Relaxed structures: F-43m BP(110) on P21/c SrNb2O6(010)

6 cells of BP(110) on 1 of SrNb2O6(010), with [1-11] along [100]; the film is strained by −0.7% and −2.0% in the plane and +0.4% along its normal. The learned potential PET-MAD placed the film on the substrate, for up to three pairs of terminations. DFT then relaxed up to 6 Å on each side of the interface, with the rest of the substrate held and the rest of the film rigid, and the same atoms of each slab alone.

The interface (84 B, 28 Nb, 84 O, 84 P and 14 Sr atoms), relaxed in r2SCAN+rVV10:
294
Lattice="7.6884 0 0 0.068 11.0025 0 0 0 56" pbc="T T F"
O 0.099 0.201 7.209
O 3.734 0.201 7.214
O 3.609 3.3 7.643
O 5.832 9.204 7.555
O 0.255 3.302 7.656
O 1.987 9.255 8.097
Nb 4.014 9.541 8.206
Nb 7.737 9.536 8.211
Nb 0.029 1.71 8.426
Nb 3.827 1.713 8.423
Sr 5.801 6.055 8.433
O 5.772 1.583 8.535
Sr 1.95 4.874 8.674
O 1.931 1.407 9.016
O 4.091 7.686 9.003
O 7.527 7.682 8.999
O 4.181 10.475 9.733
O 7.539 10.477 9.731
O 4.127 5.146 9.892
O 7.457 5.14 9.9
O 4.099 2.285 10.422
O 7.466 2.269 10.43
O 1.95 6.826 10.39
Nb 3.752 7.103 10.924
Nb 7.729 7.112 10.944
O 1.949 3.935 11.012
Sr 2.001 10.733 10.988
O 5.804 7.087 11.109
Sr 5.778 0.515 11.312
Nb 0.078 3.896 11.318
Nb 4.008 3.913 11.345
O 5.802 4.04 11.937
O 0.438 8.676 11.909
O 3.497 8.668 11.926
O 0.259 5.815 12.358
O 3.66 5.803 12.358
O 0.265 0.287 12.726
O 3.586 0.286 12.72
O 0.396 3.179 13.193
O 3.467 3.17 13.164
O 5.842 9.581 13.152
Sr 5.804 5.926 13.75
O 5.764 1.617 13.763
Nb 0.148 9.415 13.794
Nb 4.077 9.429 13.755
Nb 3.679 1.573 14.141
Nb 7.609 1.587 14.101
Sr 1.952 5.076 14.146
O 1.992 9.386 14.133
O 1.915 1.422 14.743
O 4.289 7.832 14.732
O 7.36 7.824 14.703
O 4.171 10.717 15.175
O 7.491 10.716 15.17
O 4.137 5.216 15.513
O 7.457 5.214 15.519
O 1.949 6.923 15.945
O 4.255 2.331 15.957
O 7.326 2.322 15.986
Nb 3.713 7.074 16.548
Sr 1.986 10.578 16.543
O 1.958 3.885 16.556
Nb 7.643 7.088 16.588
Sr 5.77 0.425 16.939
Nb 0.114 3.914 16.894
Nb 4.043 3.928 16.934
O 5.798 7.118 16.926
O 5.808 4.079 17.536
O 0.43 8.68 17.496
O 3.501 8.671 17.525
O 0.299 5.788 17.963
O 3.62 5.787 17.968
O 0.265 0.287 18.312
O 3.586 0.286 18.307
O 3.467 3.17 18.75
O 5.842 9.581 18.739
O 0.396 3.179 18.779
O 5.764 1.617 19.349
Sr 5.804 5.926 19.336
Nb 4.077 9.429 19.341
Nb 0.148 9.415 19.381
Nb 3.679 1.573 19.727
Nb 7.609 1.587 19.687
Sr 1.952 5.076 19.732
O 1.992 9.386 19.719
O 1.915 1.422 20.33
O 4.289 7.832 20.318
O 7.36 7.824 20.289
O 4.171 10.717 20.762
O 7.491 10.716 20.756
O 4.163 5.155 21.043
O 7.468 5.186 21.137
O 1.944 6.895 21.53
O 4.234 2.31 21.563
O 7.342 2.317 21.606
Nb 3.727 7.125 22.108
Nb 7.65 7.071 22.146
O 1.959 3.849 22.169
Sr 1.961 10.67 22.208
Sr 5.735 0.435 22.537
Nb 0.125 3.905 22.522
Nb 4.062 3.964 22.504
O 5.791 7.06 22.493
O 3.55 8.818 22.82
O 0.322 8.705 23
O 5.82 4.072 23.169
O 3.596 5.719 23.439
O 0.31 5.841 23.605
O 0.152 0.374 24.051
O 3.664 0.415 24.058
O 5.795 9.518 24.235
O 0.484 3.284 24.468
O 3.45 3.306 24.479
O 1.909 9.502 24.844
Nb 7.629 9.547 24.803
Sr 5.822 6.104 24.925
Nb 3.803 9.219 24.888
O 5.745 1.887 25.119
O 3.813 7.465 25.168
Sr 2.037 5.347 25.33
Nb 3.706 1.707 25.367
Nb 7.555 1.829 25.463
O 1.986 1.115 26.203
O 7.316 8.217 26.201
O 7.407 10.874 26.416
O 4.4 9.89 26.528
P 6.959 4.747 27.539
B 2.391 1.334 27.66
B 7.627 2.906 27.66
P 4.444 6.679 27.743
P 1.882 8.504 27.743
B 7.615 8.488 27.65
B 4.976 10.381 27.736
P 4.351 1.248 27.803
P 1.879 3.192 27.761
P 6.904 10.281 27.848
B 5.163 4.975 28.105
B 2.601 6.844 28.157
P 1.758 0.287 29.253
P 6.942 2.103 29.296
B 7.52 5.716 29.304
P 6.944 7.562 29.271
B 7.515 0.258 29.353
B 5.007 2.126 29.383
B 2.432 3.946 29.433
P 4.349 3.917 29.423
P 1.762 5.721 29.39
B 5.035 7.623 29.404
P 4.389 9.445 29.374
B 2.477 9.463 29.353
B 2.408 1.174 30.915
B 7.547 2.996 30.94
P 6.919 4.835 30.945
B 7.584 8.496 30.915
P 4.344 1.178 30.957
P 1.787 3.007 30.981
B 4.999 4.858 31.007
B 2.436 6.706 30.98
P 4.369 6.69 30.975
P 1.821 8.539 30.953
B 5.034 10.348 30.971
P 6.96 10.336 30.955
P 1.773 0.264 32.546
P 6.943 7.596 32.545
B 7.532 0.252 32.56
B 4.974 2.089 32.568
P 6.905 2.092 32.554
B 2.422 3.923 32.578
P 4.35 3.926 32.583
P 1.8 5.765 32.57
B 7.562 5.756 32.556
B 5.012 7.598 32.575
B 2.456 9.431 32.57
P 4.387 9.434 32.569
B 2.407 1.174 34.172
P 4.338 1.179 34.171
P 1.786 3.013 34.171
B 7.543 3.008 34.172
B 4.992 4.841 34.172
P 6.923 4.847 34.171
B 2.441 6.675 34.172
P 4.372 6.681 34.171
P 1.821 8.514 34.171
B 7.577 8.509 34.172
B 5.026 10.342 34.172
P 6.957 10.348 34.171
P 1.77 0.263 35.779
B 7.526 0.257 35.779
B 4.975 2.091 35.779
P 6.906 2.096 35.779
B 2.424 3.924 35.779
P 4.355 3.93 35.779
P 1.804 5.764 35.779
B 7.561 5.758 35.779
B 5.009 7.592 35.779
P 6.94 7.597 35.779
B 2.458 9.426 35.779
P 4.389 9.431 35.779
B 2.407 1.174 37.387
P 4.338 1.179 37.387
P 1.786 3.013 37.387
B 7.543 3.008 37.387
B 4.992 4.841 37.387
P 6.923 4.847 37.387
B 2.441 6.675 37.387
P 4.372 6.681 37.387
P 1.821 8.514 37.387
B 7.577 8.509 37.387
B 5.026 10.342 37.387
P 6.957 10.348 37.387
P 1.77 0.263 38.995
B 7.526 0.257 38.995
B 4.975 2.091 38.995
P 6.906 2.096 38.995
B 2.424 3.924 38.995
P 4.355 3.93 38.995
P 1.804 5.764 38.995
B 7.561 5.758 38.995
B 5.009 7.592 38.995
P 6.94 7.597 38.995
B 2.458 9.426 38.995
P 4.389 9.431 38.995
B 2.407 1.174 40.603
P 4.338 1.179 40.602
P 1.786 3.013 40.602
B 7.543 3.008 40.603
B 4.992 4.841 40.603
P 6.923 4.847 40.602
B 2.441 6.675 40.603
P 4.372 6.681 40.602
P 1.821 8.514 40.602
B 7.577 8.509 40.603
B 5.026 10.342 40.603
P 6.957 10.348 40.602
P 1.77 0.263 42.21
B 7.526 0.257 42.21
B 4.975 2.091 42.21
P 6.906 2.096 42.21
B 2.424 3.924 42.21
P 4.355 3.93 42.21
P 1.804 5.764 42.21
B 7.561 5.758 42.21
B 5.009 7.592 42.21
P 6.94 7.597 42.21
B 2.458 9.426 42.21
P 4.389 9.431 42.21
B 2.407 1.174 43.818
P 4.338 1.179 43.818
P 1.786 3.013 43.818
B 7.543 3.008 43.818
B 4.992 4.841 43.818
P 6.923 4.847 43.818
B 2.441 6.675 43.818
P 4.372 6.681 43.818
P 1.821 8.514 43.818
B 7.577 8.509 43.818
B 5.026 10.342 43.818
P 6.957 10.348 43.818
P 1.771 0.264 45.431
B 7.526 0.257 45.414
B 4.975 2.091 45.414
P 6.908 2.098 45.431
B 2.423 3.924 45.414
P 4.356 3.932 45.431
P 1.805 5.766 45.431
B 7.56 5.758 45.414
B 5.009 7.592 45.414
P 6.942 7.599 45.431
B 2.457 9.426 45.414
P 4.39 9.433 45.431
P 4.324 1.161 47.029
P 1.772 2.995 47.029
P 6.909 4.829 47.029
P 4.358 6.663 47.029
P 1.806 8.496 47.029
P 6.943 10.33 47.029
B 2.403 1.174 47.059
B 7.54 3.007 47.059
B 4.989 4.841 47.059
B 2.437 6.675 47.059
B 7.574 8.509 47.059
B 5.023 10.342 47.059
B 7.677 0.454 48.314
B 5.125 2.288 48.314
B 2.574 4.122 48.314
B 7.711 5.956 48.314
B 5.159 7.789 48.314
B 2.608 9.623 48.314
P 1.814 0.309 48.801
P 6.951 2.143 48.801
P 4.399 3.977 48.801
P 1.848 5.811 48.801
P 6.985 7.644 48.801
P 4.434 9.478 48.801

The strained slab of F-43m BP(110) alone (84 B and 84 P atoms), relaxed in r2SCAN+rVV10:
168
Lattice="7.6884 0 0 0.068 11.0025 0 0 0 34.56" pbc="T T F"
P 4.408 1.254 6.66
P 1.857 3.087 6.66
P 6.993 4.921 6.661
P 4.442 6.755 6.66
P 1.89 8.589 6.66
P 7.027 10.422 6.66
B 2.579 1.395 7.152
B 0.029 3.229 7.153
B 5.165 5.063 7.153
B 2.614 6.897 7.153
B 0.062 8.731 7.153
B 5.199 10.565 7.153
P 1.772 0.26 8.431
B 7.54 0.273 8.42
B 4.988 2.106 8.42
P 6.909 2.094 8.431
B 2.437 3.94 8.42
P 4.358 3.928 8.431
P 1.806 5.761 8.432
B 7.574 5.774 8.42
B 5.022 7.607 8.42
P 6.943 7.595 8.431
B 2.471 9.441 8.42
P 4.391 9.429 8.431
P 4.35 1.193 10.033
P 1.799 3.027 10.033
P 6.936 4.86 10.034
P 4.384 6.694 10.034
P 1.833 8.528 10.033
P 6.97 10.362 10.033
B 2.421 1.189 10.055
B 7.558 3.023 10.055
B 5.006 4.857 10.055
B 2.455 6.691 10.055
B 7.592 8.524 10.055
B 5.04 10.358 10.055
B 7.538 0.267 11.649
B 4.986 2.1 11.648
B 2.435 3.934 11.649
B 7.572 5.769 11.649
B 5.021 7.602 11.649
B 2.469 9.436 11.649
P 1.779 0.271 11.652
P 6.916 2.105 11.652
P 4.365 3.939 11.652
P 1.813 5.773 11.652
P 6.95 7.607 11.652
P 4.399 9.44 11.652
B 2.418 1.185 13.257
P 4.35 1.19 13.257
P 1.798 3.024 13.257
B 7.555 3.018 13.257
B 5.004 4.852 13.257
P 6.935 4.858 13.257
B 2.452 6.686 13.257
P 4.384 6.691 13.257
P 1.832 8.525 13.257
B 7.589 8.52 13.257
B 5.038 10.353 13.257
P 6.969 10.359 13.257
P 1.781 0.273 14.864
B 7.538 0.268 14.864
B 4.987 2.101 14.864
P 6.918 2.107 14.864
B 2.435 3.935 14.864
P 4.367 3.941 14.864
P 1.815 5.775 14.864
B 7.572 5.769 14.864
B 5.021 7.603 14.864
P 6.952 7.608 14.864
B 2.469 9.436 14.864
P 4.401 9.442 14.864
B 2.418 1.185 16.472
P 4.35 1.19 16.472
P 1.798 3.024 16.472
B 7.555 3.018 16.472
B 5.004 4.852 16.472
P 6.935 4.858 16.472
B 2.452 6.686 16.472
P 4.384 6.691 16.472
P 1.832 8.525 16.472
B 7.589 8.52 16.472
B 5.038 10.353 16.472
P 6.969 10.359 16.472
P 1.781 0.273 18.08
B 7.538 0.268 18.08
B 4.987 2.101 18.08
P 6.918 2.107 18.08
B 2.435 3.935 18.08
P 4.367 3.941 18.08
P 1.815 5.775 18.08
B 7.572 5.769 18.08
B 5.021 7.603 18.08
P 6.952 7.608 18.08
B 2.469 9.436 18.08
P 4.401 9.442 18.08
B 2.418 1.185 19.688
P 4.35 1.19 19.688
P 1.798 3.024 19.688
B 7.555 3.018 19.688
B 5.004 4.852 19.688
P 6.935 4.858 19.688
B 2.452 6.686 19.688
P 4.384 6.691 19.688
P 1.832 8.525 19.688
B 7.589 8.52 19.688
B 5.038 10.353 19.688
P 6.969 10.359 19.688
P 1.781 0.273 21.296
B 7.538 0.268 21.296
B 4.987 2.101 21.296
P 6.918 2.107 21.296
B 2.435 3.935 21.296
P 4.367 3.941 21.296
P 1.815 5.775 21.296
B 7.572 5.769 21.296
B 5.021 7.603 21.296
P 6.952 7.608 21.296
B 2.469 9.436 21.296
P 4.401 9.442 21.296
B 2.418 1.185 22.903
P 4.35 1.19 22.903
P 1.798 3.024 22.903
B 7.555 3.018 22.903
B 5.004 4.852 22.903
P 6.935 4.858 22.903
B 2.452 6.686 22.903
P 4.384 6.691 22.903
P 1.832 8.525 22.903
B 7.589 8.52 22.903
B 5.038 10.353 22.903
P 6.969 10.359 22.903
P 1.783 0.275 24.517
B 7.538 0.268 24.499
B 4.987 2.102 24.499
P 6.92 2.109 24.517
B 2.435 3.935 24.499
P 4.368 3.943 24.517
P 1.817 5.776 24.517
B 7.572 5.769 24.499
B 5.021 7.603 24.499
P 6.954 7.61 24.517
B 2.469 9.437 24.499
P 4.402 9.444 24.517
B 2.415 1.184 26.144
P 4.336 1.172 26.114
P 1.784 3.006 26.114
B 7.552 3.018 26.144
P 6.921 4.84 26.114
B 5 4.852 26.144
B 2.449 6.686 26.144
P 4.37 6.673 26.114
P 1.818 8.507 26.114
B 7.586 8.519 26.144
P 6.955 10.341 26.114
B 5.034 10.353 26.144
B 7.689 0.465 27.399
B 5.137 2.299 27.399
B 2.586 4.133 27.399
B 7.723 5.966 27.399
B 5.171 7.8 27.399
B 2.62 9.634 27.399
P 1.826 0.32 27.887
P 6.963 2.154 27.887
P 4.411 3.987 27.887
P 1.86 5.821 27.887
P 6.997 7.655 27.887
P 4.445 9.489 27.887
